Relaxed surfaces of ZrO2 (P42/nmc)

Miller indices refer to the conventional cell with roughly a = 3.6 Å, c = 5.2 Å. A slab's termination, or an adsorbate's site, needn't be the most stable one. Unless it was free, the lattice is the bulk crystal's, which may come from another functional.

A (103) slab (28 O and 14 Zr atoms), relaxed in r2SCAN+rVV10:
42
Lattice="3.5938 0 0 0 11.9711 0 0 0 27.8013" pbc="T T F"
O 0.898 11.89 7.448
Zr 2.695 0.216 8.355
O 2.695 2.226 8.76
O 0.898 8.221 9.026
O 0.898 0.596 9.875
Zr 2.695 8.615 9.872
O 2.695 10.664 9.88
Zr 0.898 2.604 10.091
O 0.898 4.79 10.549
O 2.695 3.03 11.125
O 2.695 7.253 11.427
O 0.898 9.281 11.427
Zr 0.898 11.326 11.469
Zr 2.695 5.187 11.598
O 0.898 1.6 12.151
O 2.695 11.71 12.424
O 0.898 5.953 12.939
Zr 0.898 8.03 13.028
Zr 2.695 2.016 13.12
O 2.695 4.128 13.363
O 2.695 8.414 13.917
O 0.898 10.34 13.884
O 0.898 2.655 14.438
Zr 0.898 4.767 14.681
Zr 2.695 10.724 14.773
O 2.695 0.83 14.862
O 0.898 7.044 15.378
O 2.695 5.183 15.651
Zr 0.898 1.596 16.203
Zr 2.695 7.429 16.333
O 2.695 9.473 16.375
O 0.898 11.502 16.374
O 0.898 3.753 16.676
O 2.695 1.993 17.252
Zr 2.695 4.179 17.71
O 2.695 6.187 17.926
O 0.898 8.09 17.921
Zr 0.898 10.139 17.929
O 2.695 10.533 18.775
O 0.898 4.557 19.041
Zr 0.898 6.567 19.447
O 2.695 6.864 20.354

A (102) slab (20 O and 10 Zr atoms), relaxed in r2SCAN+rVV10:
30
Lattice="3.5938 0 0 0 8.8729 0 0 0 24.4824" pbc="T T F"
O 2.695 0.748 6.675
Zr 0.898 0.376 7.382
O 0.898 7.273 7.406
O 0.898 2.562 7.8
O 2.695 5.291 8.22
Zr 2.695 3.359 8.51
Zr 0.898 6.323 9.072
O 0.898 0.078 9.476
O 0.898 4.232 9.765
O 2.695 7.063 10.129
O 2.695 2.267 10.258
Zr 2.695 0.198 10.722
Zr 0.898 3.299 11.534
O 0.898 1.09 11.876
O 0.898 5.553 12.055
O 2.695 3.738 12.428
O 2.695 8.201 12.607
Zr 2.695 5.992 12.948
Zr 0.898 0.22 13.761
O 0.898 7.024 14.225
O 0.898 2.228 14.353
O 2.695 5.058 14.718
O 2.695 0.339 15.006
Zr 2.695 2.968 15.411
Zr 0.898 5.932 15.973
O 0.898 3.999 16.263
O 2.695 6.729 16.682
Zr 2.695 0.042 17.1
O 2.695 2.017 17.076
O 0.898 8.543 17.808
